Relaxed crystal structures

NiZr(BO3)2 (R-3), relaxed in r2SCAN:
{"group": "R-3", "cell": {"a": 4.734, "c": 15.017}, "sites": [["Ni", "3a", 0, 0, 0], ["Zr", "3b", 0, 0, 0.5], ["B", "6c", 0, 0, 0.2534], ["O", "18f", 0, 0.2909, 0.2512]]}

Cr2ZrVO6 (R3), relaxed in r2SCAN:
{"group": "R3", "cell": {"a": 5.138, "c": 13.973}, "sites": [["V", "3a", 0, 0, 0.354], ["Zr", "3a", 0, 0, 0.1549], ["Cr", "3a", 0, 0, 0.6612], ["Cr", "3a", 0, 0, 0.8573], ["O", "9b", 0.321, 0.0026, 0.2581], ["O", "9b", 0.7098, 0.0023, 0.7578]]}

Cr2ZrVO6 (R3), relaxed in r2SCAN:
{"group": "R3", "cell": {"a": 5.099, "c": 14.179}, "sites": [["V", "3a", 0, 0, 0.349], ["Zr", "3a", 0, 0, 0.6457], ["Cr", "3a", 0, 0, 0.1559], ["Cr", "3a", 0, 0, 0.8426], ["O", "9b", 0.3142, 0.0153, 0.2468], ["O", "9b", 0.6888, -0.0087, 0.7541]]}

Cr2ZrVO6 (P-31c), relaxed in r2SCAN:
{"group": "P-31c", "cell": {"a": 5.053, "c": 9.516}, "sites": [["Zr", "2a", 0, 0, 0.25], ["V", "2c", "1/3", "2/3", 0.25], ["Cr", "4f", "1/3", "2/3", -0.0153], ["O", "12i", 0.335, 0.3499, 0.1186]]}

NiRh2ZrO6 (R3), relaxed in r2SCAN:
{"group": "R3", "cell": {"a": 5.213, "c": 13.972}, "sites": [["Ni", "3a", 0, 0, 0.35], ["Zr", "3a", 0, 0, 0.6353], ["Rh", "3a", 0, 0, 0.1486], ["Rh", "3a", 0, 0, 0.8327], ["O", "9b", 0.3075, 0.0071, 0.2402], ["O", "9b", 0.6885, -0.0049, 0.7429]]}

CrZrV2O6 (R3), relaxed in r2SCAN:
{"group": "R3", "cell": {"a": 5.137, "c": 14.048}, "sites": [["V", "3a", 0, 0, 0.347], ["Zr", "3a", 0, 0, 0.6429], ["V", "3a", 0, 0, 0.1534], ["Cr", "3a", 0, 0, 0.8422], ["O", "9b", 0.3197, 0.0209, 0.2485], ["O", "9b", 0.6981, 0.0055, 0.752]]}

AlZrV2O6 (R3), relaxed in r2SCAN:
{"group": "R3", "cell": {"a": 5.12, "c": 13.746}, "sites": [["V", "3a", 0, 0, 0.347], ["Zr", "3a", 0, 0, 0.6398], ["V", "3a", 0, 0, 0.1504], ["Al", "3a", 0, 0, 0.8445], ["O", "9b", 0.3329, 0.0349, 0.2463], ["O", "9b", 0.7082, 0.0075, 0.7531]]}

ScZrV2O6 (R3), relaxed in r2SCAN:
{"group": "R3", "cell": {"a": 5.234, "c": 14.303}, "sites": [["V", "3a", 0, 0, 0.347], ["Zr", "3a", 0, 0, 0.6485], ["V", "3a", 0, 0, 0.1525], ["Sc", "3a", 0, 0, 0.8518], ["O", "9b", 0.3007, -0.001, 0.2495], ["O", "9b", 0.6908, -0.0021, 0.7495]]}

CrZrV2O6 (Ibca), relaxed in r2SCAN:
{"group": "Ibca", "cell": {"a": 9.527, "b": 9.568, "c": 9.688}, "sites": [["Zr", "8b", 0.25, 0.25, 0.25], ["Cr", "8c", 0.4619, 0, 0.25], ["V", "8d", 0.25, 0.4613, 0], ["V", "8e", 0, 0.25, 0.4641], ["O", "16f", 0.3977, 0.1547, 0.3833], ["O", "16f", 0.3876, 0.3959, 0.1579], ["O", "16f", 0.1544, 0.3838, 0.3898]]}
